Relaxed structures from a DFT study of Hf on S's site in free-standing monolayer 2H-WS2

They can include metastable forms and reference structures, such as a clean host or a free molecule. Learned potentials proposed many of the starting structures, and made any amorphous part.

A slab (HfS71W36, charge +2), relaxed in r2SCAN+rVV10:
108
Lattice="19.0199 0 0 -9.5099 16.4717 0 0 0 19" pbc="T T F"
S 0 1.847 7.659
S 3.249 1.8 7.736
S 15.776 1.809 7.741
S -1.586 4.618 7.796
S 1.585 4.633 7.781
S 4.772 4.593 7.845
S -7.941 15.55 7.793
S -4.737 15.536 7.842
S 4.735 15.537 7.836
S 7.94 15.546 7.786
S 6.358 1.836 7.854
S 9.51 1.834 7.869
S 12.662 1.837 7.853
S 7.935 4.584 7.873
S 11.091 4.585 7.877
S 14.255 4.595 7.857
S -3.185 7.313 7.879
S -0.003 7.333 7.859
S 3.186 7.32 7.867
S 6.35 7.331 7.88
S 9.514 7.331 7.888
S 12.675 7.329 7.888
S -4.763 10.064 7.892
S -1.591 10.055 7.884
S 1.586 10.057 7.878
S 4.764 10.067 7.881
S 7.931 10.07 7.884
S 11.094 10.07 7.889
S -6.348 12.809 7.87
S -3.171 12.797 7.874
S -0.002 12.8 7.874
S 3.168 12.797 7.867
S 6.348 12.808 7.862
S 9.513 12.81 7.869
S -1.579 15.548 7.861
S 1.575 15.549 7.858
W 1.617 2.713 9.218
W 17.411 2.694 9.235
W 15.866 0.024 9.346
W -0.009 0.103 9.291
W 3.154 0.026 9.35
W 6.342 0.001 9.414
W 12.676 0 9.41
W 7.925 2.749 9.432
W 11.096 2.748 9.433
W 14.278 2.747 9.396
W 4.741 2.751 9.392
W 0.002 5.481 9.377
W 3.18 5.471 9.404
W 6.345 5.493 9.434
W 9.511 5.496 9.446
W 12.678 5.491 9.442
W 15.847 5.467 9.419
W -1.588 8.215 9.441
W 1.588 8.216 9.435
W 4.76 8.234 9.443
W -3.173 10.976 9.448
W 0 10.971 9.442
W 3.173 10.976 9.44
W 6.348 10.992 9.444
W 9.51 10.992 9.447
W -4.761 13.725 9.426
W -1.588 13.723 9.434
W 1.587 13.723 9.43
W 4.759 13.724 9.418
W -7.934 13.758 9.418
W 7.933 13.756 9.412
W -0.001 16.47 9.428
W 7.928 8.243 9.451
W 11.094 8.243 9.456
W 14.263 8.232 9.455
W -6.347 10.992 9.452
S 3.084 1.824 10.919
S 15.927 1.815 10.921
S 4.786 15.578 10.947
S -7.972 15.675 10.918
S 7.963 15.666 10.916
S 6.316 1.831 10.974
S 9.509 1.827 10.994
S 12.702 1.827 10.975
S -1.53 4.476 10.983
S 1.546 4.497 10.971
S 4.753 4.562 10.976
S 7.923 4.573 11.002
S 11.096 4.571 11.006
S 14.27 4.556 10.985
S -3.166 7.288 11.002
S 0.003 7.283 10.985
S 3.171 7.29 10.99
S 6.341 7.318 11.008
S 9.509 7.324 11.017
S 12.679 7.316 11.017
S 1.587 10.05 11.001
S -4.759 10.07 11.015
S -1.584 10.05 11.006
S 4.76 10.07 11.005
S 7.927 10.079 11.014
S 11.091 10.079 11.018
S -6.355 12.845 10.997
S -3.177 12.818 11
S 0.001 12.811 10.997
S 3.177 12.816 10.993
S 6.352 12.843 10.99
S 9.508 12.849 10.989
S -4.787 15.581 10.953
S -1.592 15.559 10.99
S 1.592 15.558 10.988
Hf 0.039 2.449 11.341

A slab (HfS71W36, charge +2, net moment 2 μB), relaxed in r2SCAN+rVV10:
108
Lattice="19.0199 0 0 -9.5099 16.4717 0 0 0 19" pbc="T T F"
S -0.002 1.831 7.662
S 3.232 1.808 7.768
S 15.847 1.841 7.819
S -1.596 4.572 7.819
S 1.592 4.65 7.753
S -7.876 15.514 7.769
S 7.865 15.514 7.753
S 6.352 1.841 7.88
S 9.514 1.836 7.9
S 12.684 1.839 7.885
S 4.773 4.58 7.862
S 7.937 4.578 7.898
S 11.099 4.575 7.902
S 14.261 4.578 7.883
S -3.175 7.312 7.885
S -0.007 7.347 7.856
S 3.184 7.333 7.868
S 6.35 7.32 7.891
S 9.515 7.318 7.903
S 12.683 7.317 7.902
S -4.759 10.059 7.9
S -1.591 10.072 7.886
S 1.585 10.071 7.879
S 4.758 10.064 7.888
S 7.931 10.058 7.891
S 11.099 10.054 7.898
S -6.344 12.796 7.88
S -3.172 12.805 7.889
S -0.006 12.814 7.89
S 3.165 12.808 7.879
S 6.337 12.792 7.867
S 9.515 12.794 7.862
S -4.734 15.544 7.863
S 4.728 15.549 7.855
S -1.581 15.561 7.889
S 1.577 15.558 7.886
W 19.007 0.004 9.213
W 1.577 2.753 9.212
W -1.504 2.698 9.335
W 3.153 0.01 9.367
W 6.334 0.007 9.442
W 12.681 0.003 9.44
W 15.866 0.006 9.37
W 14.294 2.745 9.433
W 4.739 2.751 9.415
W -3.156 5.465 9.434
W 0.003 5.472 9.371
W 3.162 5.478 9.406
W -1.587 8.234 9.44
W 1.588 8.231 9.431
W 0 10.98 9.449
W 3.169 10.982 9.447
W 6.345 10.98 9.45
W -4.764 13.728 9.442
W 1.585 13.727 9.449
W 4.76 13.726 9.43
W 7.931 13.739 9.405
W 11.081 13.738 9.416
W 9.511 0.003 9.458
W 7.923 2.749 9.461
W 11.106 2.744 9.463
W 6.34 5.488 9.452
W 9.517 5.49 9.469
W 12.687 5.487 9.463
W -4.748 8.227 9.463
W 4.759 8.231 9.45
W 7.928 8.235 9.462
W 11.098 8.23 9.468
W -3.173 10.978 9.458
W 9.512 10.982 9.451
W 12.676 10.981 9.461
W -1.592 13.73 9.454
S 15.953 1.811 10.949
S -1.517 4.494 10.95
S 1.53 4.486 10.915
S 7.974 15.648 10.914
S 3.056 1.827 10.959
S 6.31 1.837 11.003
S 9.512 1.831 11.024
S 12.714 1.827 11.009
S 4.731 4.571 10.989
S 7.921 4.576 11.026
S 11.105 4.569 11.031
S 14.29 4.561 11.01
S -3.15 7.292 11.01
S 0.003 7.285 10.973
S 3.16 7.295 10.993
S 6.336 7.316 11.02
S 9.51 7.321 11.033
S 12.69 7.315 11.031
S -4.755 10.064 11.025
S -1.581 10.058 11.014
S 1.586 10.054 11.007
S 4.754 10.066 11.012
S 7.927 10.072 11.02
S 11.093 10.07 11.026
S -6.361 12.834 11.003
S -3.181 12.817 11.016
S -0.002 12.812 11.014
S 3.18 12.817 11.007
S 6.356 12.833 10.992
S 9.501 12.834 10.988
S -4.792 15.578 10.978
S -1.595 15.563 11.016
S 1.594 15.556 11.014
S 4.787 15.571 10.972
S -7.981 15.659 10.96
Hf 0.442 1.579 11.338

A slab (HfS71W36), relaxed in r2SCAN+rVV10:
108
Lattice="19.0199 0 0 -9.5099 16.4717 0 0 0 19" pbc="T T F"
S 0.001 1.83 7.705
S 3.225 1.804 7.827
S 15.787 1.798 7.816
S -1.587 4.646 7.816
S 1.59 4.634 7.828
S -7.863 15.52 7.816
S 7.864 15.517 7.814
S 6.351 1.837 7.938
S 12.667 1.836 7.936
S 4.764 4.58 7.928
S 14.255 4.58 7.922
S -3.18 7.33 7.932
S 3.181 7.326 7.937
S 0.002 7.361 7.907
S -1.587 10.076 7.945
S 1.59 10.075 7.947
S -6.337 12.798 7.932
S -3.162 12.804 7.946
S 3.164 12.803 7.947
S 6.339 12.797 7.936
S 9.509 12.8 7.921
S -4.718 15.538 7.907
S 4.718 15.535 7.908
S -1.574 15.556 7.947
S 1.575 15.555 7.948
S 9.509 1.834 7.96
S 7.928 4.577 7.961
S 11.091 4.577 7.96
S 6.343 7.322 7.961
S 9.509 7.32 7.967
S 12.676 7.322 7.958
S -4.757 10.064 7.956
S 4.758 10.063 7.959
S 7.925 10.061 7.959
S 11.095 10.061 7.958
S 0.001 12.812 7.952
W -0.004 0.013 9.279
W -1.574 2.737 9.282
W 1.562 2.729 9.304
W 3.17 0.004 9.409
W 15.853 0.001 9.405
W 0.001 5.488 9.409
W 6.34 0.001 9.495
W 9.51 0.001 9.517
W 12.681 0.002 9.494
W 4.731 2.741 9.47
W 7.92 2.745 9.52
W 11.101 2.745 9.518
W 14.289 2.74 9.465
W -3.154 5.473 9.462
W 3.154 5.472 9.47
W 6.334 5.486 9.515
W 9.51 5.489 9.528
W 12.687 5.487 9.512
W -4.752 8.231 9.515
W -1.585 8.234 9.492
W 1.586 8.234 9.495
W 4.752 8.231 9.519
W 7.924 8.236 9.528
W 11.096 8.236 9.526
W -6.342 10.986 9.515
W -3.17 10.981 9.514
W 0.001 10.98 9.513
W 3.171 10.981 9.517
W 6.343 10.985 9.518
W 9.51 10.989 9.511
W -7.932 13.749 9.462
W -4.757 13.727 9.492
W -1.585 13.727 9.513
W 1.587 13.727 9.514
W 4.758 13.726 9.494
W 7.934 13.75 9.465
S 3.049 1.817 10.98
S 15.975 1.818 10.977
S -1.517 4.475 10.969
S 1.514 4.476 10.979
S 4.723 4.557 11.048
S 14.299 4.558 11.042
S -0.001 7.284 11.025
S 9.512 12.849 11.042
S -4.787 15.574 11.025
S 4.789 15.576 11.025
S -7.978 15.668 10.968
S 7.978 15.671 10.976
S 6.303 1.83 11.057
S 9.511 1.83 11.081
S 12.719 1.832 11.055
S 7.915 4.572 11.085
S 11.107 4.572 11.083
S -3.152 7.287 11.052
S 3.151 7.288 11.057
S 6.332 7.314 11.085
S 9.511 7.321 11.091
S 12.689 7.314 11.081
S -4.754 10.066 11.077
S -1.584 10.055 11.07
S 1.584 10.055 11.072
S 4.756 10.066 11.081
S 7.928 10.077 11.083
S 11.094 10.077 11.081
S -6.36 12.843 11.052
S -3.179 12.817 11.07
S 0 12.811 11.076
S 3.18 12.818 11.072
S 6.361 12.844 11.055
S -1.595 15.561 11.073
S 1.596 15.561 11.073
Hf -0.048 1.796 11.295

A slab (HfS71W36, charge +1, net moment 1 μB), relaxed in r2SCAN+rVV10:
108
Lattice="19.0199 0 0 -9.5099 16.4717 0 0 0 19" pbc="T T F"
S 0.001 1.835 7.683
S 3.247 1.788 7.761
S 15.775 1.791 7.76
S -1.589 4.638 7.786
S 1.59 4.643 7.782
S -7.929 15.549 7.825
S 7.93 15.548 7.822
S 6.359 1.833 7.876
S 9.51 1.832 7.895
S 12.662 1.833 7.875
S 4.769 4.589 7.868
S 7.932 4.582 7.899
S 11.091 4.583 7.9
S 14.254 4.59 7.871
S -3.184 7.321 7.895
S 0 7.345 7.874
S 3.186 7.323 7.892
S 6.348 7.33 7.907
S 9.511 7.33 7.914
S 12.675 7.33 7.909
S -4.762 10.066 7.914
S -1.59 10.063 7.904
S 1.589 10.064 7.903
S 4.763 10.067 7.911
S 7.93 10.071 7.915
S 11.093 10.071 7.916
S -6.348 12.809 7.898
S -3.169 12.799 7.9
S 0 12.802 7.901
S 3.168 12.799 7.898
S 6.349 12.809 7.895
S 9.511 12.812 7.897
S -4.731 15.532 7.864
S -1.577 15.548 7.889
S 1.577 15.548 7.888
S 4.732 15.532 7.861
W 1.609 2.736 9.226
W 17.414 2.729 9.231
W -0.002 0.09 9.337
W 3.165 0.01 9.377
W 6.341 0 9.439
W 12.679 -0.001 9.437
W 15.856 0.01 9.375
W 4.743 2.746 9.41
W 14.278 2.745 9.41
W 0.001 5.478 9.379
W 3.169 5.468 9.423
W 15.855 5.466 9.427
W 4.759 13.726 9.449
W -7.934 13.755 9.444
W 7.935 13.755 9.442
W 7.924 2.746 9.456
W 11.097 2.746 9.456
W 6.341 5.491 9.458
W 9.511 5.494 9.47
W 12.681 5.49 9.46
W -1.587 8.222 9.456
W 1.588 8.223 9.455
W 4.758 8.233 9.47
W 7.927 8.241 9.478
W 11.095 8.241 9.479
W 14.264 8.232 9.473
W -6.345 10.99 9.476
W -3.172 10.977 9.471
W 0 10.973 9.467
W 3.173 10.977 9.469
W 6.346 10.99 9.474
W 9.511 10.993 9.475
W -4.759 13.726 9.452
W -1.586 13.723 9.461
W 1.586 13.723 9.459
W 0 16.47 9.455
S 3.076 1.825 10.924
S 15.943 1.823 10.923
S 6.313 1.832 10.997
S 9.511 1.829 11.019
S 12.708 1.83 10.996
S -1.524 4.474 10.977
S 1.53 4.481 10.973
S 4.743 4.556 10.995
S 7.921 4.571 11.025
S 11.1 4.57 11.026
S 14.279 4.554 10.996
S -3.161 7.285 11.014
S 0.001 7.278 10.992
S 3.164 7.286 11.011
S 6.338 7.314 11.033
S 9.51 7.321 11.04
S 12.683 7.313 11.035
S -4.757 10.067 11.036
S -1.584 10.05 11.028
S 1.586 10.05 11.026
S 4.758 10.067 11.034
S 7.927 10.077 11.04
S 11.094 10.077 11.042
S -6.354 12.843 11.021
S -3.175 12.816 11.025
S 0.001 12.809 11.025
S 3.177 12.816 11.023
S 6.354 12.843 11.019
S 9.51 12.848 11.018
S -4.779 15.577 10.982
S -1.592 15.561 11.015
S 1.593 15.56 11.014
S 4.78 15.576 10.979
S -7.962 15.665 10.955
S 7.959 15.663 10.953
Hf 0.014 2.339 11.317

A slab (HfS71W36, charge +1, net moment 1 μB), relaxed in HSE06:
108
Lattice="18.9535 0 0 -9.4768 16.4142 0 0 0 19" pbc="T T F"
S 0 1.827 7.682
S 3.236 1.782 7.753
S 15.72 1.784 7.755
S -1.586 4.623 7.778
S 1.586 4.628 7.774
S -7.902 15.494 7.815
S 7.902 15.494 7.814
S 6.336 1.826 7.865
S 9.477 1.825 7.883
S 12.618 1.827 7.865
S 4.752 4.573 7.859
S 7.904 4.566 7.888
S 11.052 4.566 7.889
S 14.203 4.574 7.862
S -3.173 7.295 7.885
S -0.001 7.317 7.864
S 3.174 7.297 7.881
S 6.325 7.305 7.895
S 9.478 7.304 7.902
S 12.63 7.304 7.898
S -4.745 10.031 7.902
S -1.584 10.028 7.893
S 1.583 10.028 7.891
S 4.746 10.032 7.899
S 7.901 10.036 7.902
S 11.054 10.036 7.904
S -6.327 12.764 7.886
S -3.158 12.754 7.888
S -0.001 12.757 7.889
S 3.157 12.755 7.886
S 6.327 12.764 7.884
S 9.477 12.767 7.886
S -4.715 15.478 7.853
S -1.572 15.494 7.877
S 1.571 15.494 7.877
S 4.715 15.479 7.851
W 1.604 2.727 9.217
W 17.352 2.722 9.223
W -0.002 0.083 9.324
W 3.155 0.01 9.363
W 6.319 0 9.423
W 12.634 -0.001 9.422
W 15.798 0.01 9.362
W 4.728 2.737 9.397
W 7.897 2.737 9.44
W 11.057 2.736 9.44
W 14.226 2.736 9.398
W 3.159 5.45 9.41
W 15.797 5.448 9.414
W 0 5.457 9.366
W 6.319 5.472 9.443
W 12.636 5.471 9.445
W -1.582 8.194 9.441
W 1.582 8.194 9.439
W -7.907 13.706 9.429
W -4.742 13.678 9.436
W -1.58 13.675 9.444
W 1.58 13.675 9.443
W 4.742 13.678 9.433
W 7.907 13.706 9.428
W 0 16.412 9.439
W 9.477 5.475 9.453
W 4.741 8.205 9.454
W 7.899 8.212 9.461
W 11.056 8.212 9.463
W 14.213 8.204 9.457
W -3.161 10.938 9.455
W 0 10.935 9.45
W 3.161 10.938 9.453
W -6.323 10.952 9.459
W 6.323 10.952 9.457
W 9.477 10.955 9.459
S 3.069 1.818 10.907
S 15.881 1.816 10.908
S -7.931 15.606 10.937
S 7.929 15.604 10.936
S 6.293 1.825 10.978
S 9.477 1.822 10.998
S 12.66 1.823 10.978
S -1.522 4.464 10.959
S 1.527 4.469 10.955
S 4.729 4.541 10.976
S 14.226 4.539 10.979
S 7.893 4.555 11.004
S 11.06 4.555 11.005
S -3.152 7.263 10.995
S 0.001 7.254 10.972
S 3.153 7.263 10.991
S 6.316 7.289 11.013
S 9.477 7.295 11.019
S 12.638 7.289 11.015
S -4.74 10.032 11.015
S -1.579 10.016 11.007
S 1.58 10.016 11.006
S 4.741 10.032 11.013
S 7.899 10.042 11.019
S 11.054 10.042 11.02
S -6.331 12.797 11
S -3.164 12.772 11.004
S 0 12.764 11.004
S 3.165 12.771 11.002
S 6.33 12.796 10.998
S 9.476 12.802 10.998
S -4.762 15.522 10.962
S -1.587 15.506 10.995
S 1.587 15.505 10.994
S 4.761 15.521 10.96
Hf 0.012 2.34 11.318

A slab (HfS71W36), relaxed in HSE06:
108
Lattice="18.9535 0 0 -9.4768 16.4142 0 0 0 19" pbc="T T F"
S 0 1.824 7.705
S 3.218 1.796 7.818
S 15.731 1.793 7.816
S -1.584 4.629 7.815
S 1.584 4.624 7.82
S -7.838 15.463 7.812
S 7.835 15.462 7.813
S 6.33 1.829 7.93
S 12.623 1.83 7.931
S 4.748 4.565 7.919
S 14.204 4.564 7.919
S -3.17 7.303 7.929
S 0 7.336 7.902
S 3.169 7.302 7.93
S -1.583 10.04 7.94
S 1.583 10.04 7.941
S -6.316 12.753 7.928
S -3.152 12.759 7.94
S 0 12.767 7.947
S 3.152 12.759 7.942
S 6.316 12.753 7.93
S 9.476 12.755 7.917
S -4.702 15.482 7.901
S -1.569 15.501 7.941
S 1.57 15.5 7.942
S 4.701 15.481 7.903
S 9.477 1.827 7.952
S 7.901 4.561 7.953
S 11.052 4.561 7.954
S 6.321 7.297 7.953
S 9.476 7.295 7.96
S 12.631 7.297 7.953
S -4.741 10.029 7.951
S 4.741 10.029 7.952
S 7.897 10.026 7.953
S 11.056 10.026 7.952
W -0.002 0.01 9.274
W -1.569 2.728 9.279
W 1.564 2.725 9.288
W 3.158 0.002 9.398
W 15.796 0.001 9.399
W 0 5.469 9.4
W 6.317 0.001 9.483
W 9.477 0.001 9.506
W 12.636 0.002 9.485
W 4.716 2.732 9.457
W 7.892 2.735 9.507
W 11.061 2.736 9.508
W 14.237 2.732 9.458
W -3.145 5.454 9.456
W 3.145 5.454 9.457
W 6.312 5.468 9.503
W 9.476 5.47 9.517
W 12.641 5.468 9.503
W -4.736 8.203 9.506
W -1.58 8.206 9.483
W 1.58 8.205 9.483
W 4.735 8.202 9.507
W 7.896 8.207 9.516
W 11.056 8.207 9.516
W -6.32 10.947 9.505
W -3.16 10.942 9.505
W 0 10.942 9.503
W 3.159 10.942 9.506
W 6.32 10.947 9.507
W 9.476 10.949 9.501
W -7.905 13.699 9.454
W -4.74 13.678 9.482
W -1.58 13.679 9.502
W 1.58 13.679 9.504
W 4.74 13.678 9.484
W 7.905 13.699 9.456
S 3.042 1.811 10.962
S 6.282 1.824 11.04
S 12.671 1.825 11.042
S 15.914 1.812 10.964
S -1.512 4.463 10.959
S 1.511 4.463 10.962
S 4.708 4.542 11.031
S 14.246 4.543 11.031
S -3.142 7.264 11.04
S 0 7.259 11.011
S 3.141 7.263 11.041
S -6.337 12.797 11.038
S 6.337 12.797 11.04
S 9.477 12.802 11.029
S -4.77 15.52 11.009
S 4.77 15.52 11.012
S -7.947 15.61 10.956
S 7.947 15.611 10.962
S 9.476 1.824 11.065
S 7.887 4.556 11.068
S 11.066 4.556 11.068
S 6.31 7.288 11.068
S 9.477 7.295 11.075
S 12.644 7.289 11.067
S -4.739 10.031 11.064
S -1.579 10.02 11.056
S 1.578 10.02 11.057
S 4.738 10.03 11.065
S 7.899 10.041 11.067
S 11.054 10.042 11.066
S -3.169 12.773 11.056
S -0.001 12.766 11.061
S 3.168 12.772 11.058
S -1.59 15.507 11.057
S 1.589 15.506 11.058
Hf -0.021 1.801 11.295

A slab (HfS71W36, charge +2), relaxed in HSE06:
108
Lattice="18.9535 0 0 -9.4768 16.4142 0 0 0 19" pbc="T T F"
S 0 1.838 7.654
S 3.235 1.796 7.726
S 15.724 1.803 7.728
S 6.335 1.828 7.836
S 9.477 1.826 7.849
S 12.619 1.829 7.834
S -1.582 4.599 7.783
S 1.581 4.612 7.77
S 4.755 4.574 7.83
S 14.205 4.576 7.839
S -0.003 7.3 7.842
S 3.175 7.29 7.849
S -6.327 12.763 7.849
S 3.157 12.751 7.844
S 6.327 12.762 7.842
S 9.479 12.764 7.849
S -7.913 15.493 7.775
S -4.721 15.481 7.822
S -1.574 15.493 7.84
S 1.57 15.494 7.837
S 4.718 15.482 7.815
S 7.913 15.49 7.769
S 7.906 4.565 7.854
S 11.053 4.566 7.856
S -3.173 7.284 7.859
S 6.327 7.302 7.859
S 9.48 7.303 7.866
S 12.631 7.301 7.866
S -4.746 10.027 7.868
S -1.585 10.017 7.861
S 1.581 10.018 7.856
S 4.747 10.029 7.86
S 7.903 10.034 7.862
S 11.054 10.033 7.866
S -3.16 12.751 7.851
S -0.002 12.753 7.85
W 1.612 2.701 9.209
W 17.348 2.684 9.224
W 3.145 0.025 9.33
W 15.808 0.023 9.325
W -0.008 0.092 9.269
W 6.32 -0.001 9.39
W 4.727 2.739 9.375
W 7.898 2.737 9.408
W 11.056 2.737 9.408
W 14.226 2.736 9.376
W 15.789 5.447 9.398
W 0.002 5.457 9.36
W 3.171 5.451 9.385
W 6.324 5.472 9.411
W 9.478 5.475 9.42
W 12.633 5.471 9.417
W -1.582 8.185 9.416
W 1.582 8.186 9.411
W 4.743 8.204 9.418
W 7.901 8.213 9.424
W 11.055 8.212 9.428
W 14.212 8.202 9.427
W -3.162 10.935 9.42
W 0 10.931 9.414
W 3.161 10.935 9.413
W -6.325 10.952 9.424
W 6.325 10.952 9.417
W 9.477 10.952 9.421
W -7.906 13.707 9.395
W -4.745 13.676 9.401
W -1.582 13.673 9.406
W 1.581 13.673 9.402
W 4.743 13.674 9.392
W 7.904 13.706 9.39
W -0.001 16.41 9.402
W 3.155 16.412 9.385
S 3.079 1.813 10.9
S 6.298 1.822 10.948
S 12.654 1.817 10.948
S 15.865 1.804 10.9
S -4.768 15.523 10.926
S 4.766 15.519 10.919
S -7.942 15.615 10.891
S 7.932 15.608 10.889
S 9.477 1.818 10.965
S -1.532 4.466 10.962
S 1.547 4.485 10.951
S 4.74 4.545 10.952
S 14.216 4.539 10.959
S 7.897 4.555 10.974
S 11.056 4.553 10.976
S -3.157 7.265 10.972
S 0.003 7.258 10.957
S 3.162 7.267 10.962
S 6.32 7.292 10.978
S 9.476 7.297 10.985
S 12.634 7.291 10.985
S -4.742 10.034 10.982
S -1.579 10.015 10.974
S 1.581 10.015 10.97
S 4.743 10.034 10.975
S 7.899 10.042 10.982
S 11.053 10.042 10.986
S -6.332 12.796 10.967
S -3.165 12.771 10.968
S 0.001 12.763 10.965
S 3.165 12.77 10.961
S 6.329 12.795 10.96
S 9.475 12.8 10.961
S -1.586 15.502 10.959
S 1.586 15.501 10.957
Hf 0.036 2.459 11.346

A slab (HfS71W36, charge -1, net moment 1 μB), relaxed in r2SCAN+rVV10:
108
Lattice="19.0199 0 0 -9.5099 16.4717 0 0 0 19" pbc="T T F"
S -0.003 1.827 7.673
S 3.195 1.821 7.812
S 15.783 1.795 7.759
S 1.589 4.6 7.812
S -1.58 4.651 7.765
S -7.854 15.522 7.763
S 7.858 15.515 7.756
S 6.346 1.836 7.899
S 9.507 1.831 7.912
S 12.665 1.838 7.888
S 4.759 4.577 7.891
S 7.924 4.575 7.917
S 11.088 4.576 7.911
S 14.251 4.576 7.868
S -3.177 7.329 7.885
S 3.177 7.322 7.898
S 6.339 7.319 7.917
S 9.507 7.318 7.918
S 12.676 7.322 7.907
S 0.006 7.355 7.867
S -4.755 10.065 7.906
S -1.585 10.076 7.901
S 1.589 10.075 7.905
S 4.754 10.062 7.912
S 7.923 10.059 7.91
S 11.095 10.061 7.906
S -6.336 12.8 7.885
S -3.161 12.806 7.901
S 0.001 12.811 7.908
S 3.164 12.806 7.903
S 6.339 12.794 7.887
S 9.506 12.798 7.865
S -4.722 15.544 7.867
S 4.717 15.535 7.859
S -1.575 15.555 7.906
S 1.577 15.553 7.903
W 17.431 2.736 9.226
W 9.5 16.468 9.221
W 1.525 2.709 9.314
W 3.167 0.011 9.374
W 12.684 0.005 9.446
W 15.861 0.007 9.361
W 4.728 2.738 9.433
W 14.296 2.737 9.407
W -3.157 5.466 9.409
W 0.006 5.483 9.374
W 3.151 5.47 9.433
W -1.583 8.233 9.446
W -4.756 13.729 9.446
W 4.761 13.728 9.446
W 11.08 13.75 9.408
W 7.937 13.755 9.405
W 6.339 0.001 9.453
W 9.512 0 9.473
W 7.922 2.742 9.475
W 11.094 2.745 9.469
W 6.333 5.486 9.472
W 9.508 5.489 9.48
W 12.685 5.487 9.46
W -4.752 8.232 9.465
W 1.586 8.234 9.453
W 4.751 8.233 9.474
W 7.924 8.234 9.48
W 11.095 8.235 9.475
W -6.341 10.985 9.464
W -3.17 10.981 9.468
W 0 10.982 9.47
W 3.171 10.982 9.472
W 6.34 10.981 9.468
W 9.51 10.987 9.459
W -1.584 13.725 9.47
W 1.585 13.726 9.47
S -1.519 4.468 10.916
S 1.516 4.476 10.949
S -7.986 15.668 10.916
S 3.048 1.819 10.951
S 6.305 1.829 11.016
S 9.512 1.828 11.038
S 12.723 1.836 11.004
S 16.01 1.812 10.959
S 4.721 4.555 11.009
S 7.916 4.571 11.039
S 11.107 4.572 11.032
S 14.298 4.553 10.993
S -3.154 7.281 11
S -0.002 7.283 10.984
S 3.152 7.29 11.016
S 6.332 7.314 11.038
S 9.511 7.321 11.043
S 12.69 7.313 11.03
S -4.756 10.065 11.028
S -1.586 10.054 11.025
S 1.584 10.057 11.028
S 4.755 10.068 11.036
S 7.929 10.078 11.032
S 11.093 10.078 11.029
S -6.367 12.845 10.999
S -3.181 12.816 11.025
S 0 12.81 11.036
S 3.184 12.821 11.026
S 6.368 12.846 11.002
S 9.508 12.849 10.993
S -4.789 15.574 10.984
S -1.593 15.559 11.029
S 1.6 15.563 11.026
S 4.793 15.578 10.977
S 7.988 15.699 10.955
Hf -0.259 1.666 11.327

A slab (HfS71W36, charge -1, net moment 1 μB), relaxed in HSE06:
108
Lattice="18.9535 0 0 -9.4768 16.4142 0 0 0 19" pbc="T T F"
S -0.002 1.822 7.666
S 7.831 15.461 7.748
S 3.19 1.812 7.795
S 15.727 1.789 7.75
S -1.575 4.634 7.758
S 1.585 4.591 7.796
S -7.829 15.468 7.756
S 4.702 15.481 7.847
S 6.324 1.828 7.882
S 9.473 1.825 7.897
S 12.62 1.829 7.873
S 4.744 4.562 7.873
S 7.897 4.56 7.901
S 11.051 4.561 7.896
S 14.203 4.562 7.857
S -3.167 7.302 7.875
S 0.004 7.328 7.855
S 3.166 7.298 7.882
S 6.318 7.295 7.901
S 9.475 7.294 7.904
S 12.633 7.298 7.895
S -4.739 10.03 7.895
S -1.58 10.039 7.889
S 1.582 10.039 7.89
S 4.738 10.027 7.897
S 7.896 10.025 7.896
S 11.057 10.026 7.894
S -6.315 12.756 7.875
S -3.152 12.761 7.889
S -0.001 12.766 7.894
S 3.152 12.761 7.888
S 6.315 12.75 7.873
S 9.474 12.755 7.856
S -4.707 15.489 7.855
S -1.571 15.5 7.891
S 1.571 15.499 7.888
W 18.944 -0.001 9.212
W 17.371 2.725 9.216
W 15.806 0.007 9.347
W 1.53 2.707 9.289
W 3.155 0.011 9.358
W 6.317 0.001 9.434
W 12.638 0.004 9.427
W 4.714 2.731 9.412
W 11.057 2.735 9.449
W 14.239 2.727 9.39
W -3.145 5.448 9.396
W 0.007 5.463 9.359
W 3.143 5.452 9.412
W 12.641 5.469 9.442
W -4.736 8.204 9.449
W -1.579 8.204 9.43
W 1.58 8.205 9.434
W -6.319 10.946 9.448
W 6.318 10.944 9.449
W 9.477 10.949 9.442
W -7.911 13.702 9.395
W -4.741 13.681 9.43
W 4.743 13.679 9.427
W 7.904 13.703 9.389
W 9.477 0 9.453
W 7.893 2.734 9.454
W 6.311 5.467 9.451
W 9.476 5.47 9.46
W 4.734 8.204 9.454
W 7.896 8.207 9.46
W 11.056 8.207 9.458
W -3.159 10.942 9.451
W 0 10.942 9.451
W 3.159 10.943 9.453
W -1.58 13.678 9.451
W 1.579 13.678 9.451
S 3.043 1.817 10.927
S 15.945 1.809 10.933
S -1.514 4.452 10.9
S 1.516 4.462 10.926
S -7.958 15.614 10.9
S 7.959 15.638 10.931
S 6.283 1.824 10.991
S 9.478 1.822 11.012
S 12.675 1.828 10.981
S 4.707 4.541 10.984
S 14.247 4.536 10.971
S 7.888 4.555 11.013
S 11.068 4.556 11.009
S -3.144 7.257 10.981
S -0.001 7.257 10.962
S 3.142 7.265 10.991
S 6.31 7.289 11.013
S 9.477 7.295 11.018
S 12.644 7.287 11.008
S -4.739 10.03 11.008
S -1.58 10.018 11.003
S 1.579 10.021 11.005
S 4.738 10.032 11.011
S 7.9 10.043 11.008
S 11.054 10.042 11.008
S -6.343 12.799 10.98
S -3.17 12.772 11.003
S 0 12.766 11.012
S 3.171 12.775 11.002
S 6.342 12.798 10.98
S 9.473 12.805 10.971
S -4.772 15.521 10.962
S -1.588 15.506 11.005
S 1.593 15.508 11.002
S 4.775 15.523 10.955
Hf -0.223 1.682 11.334
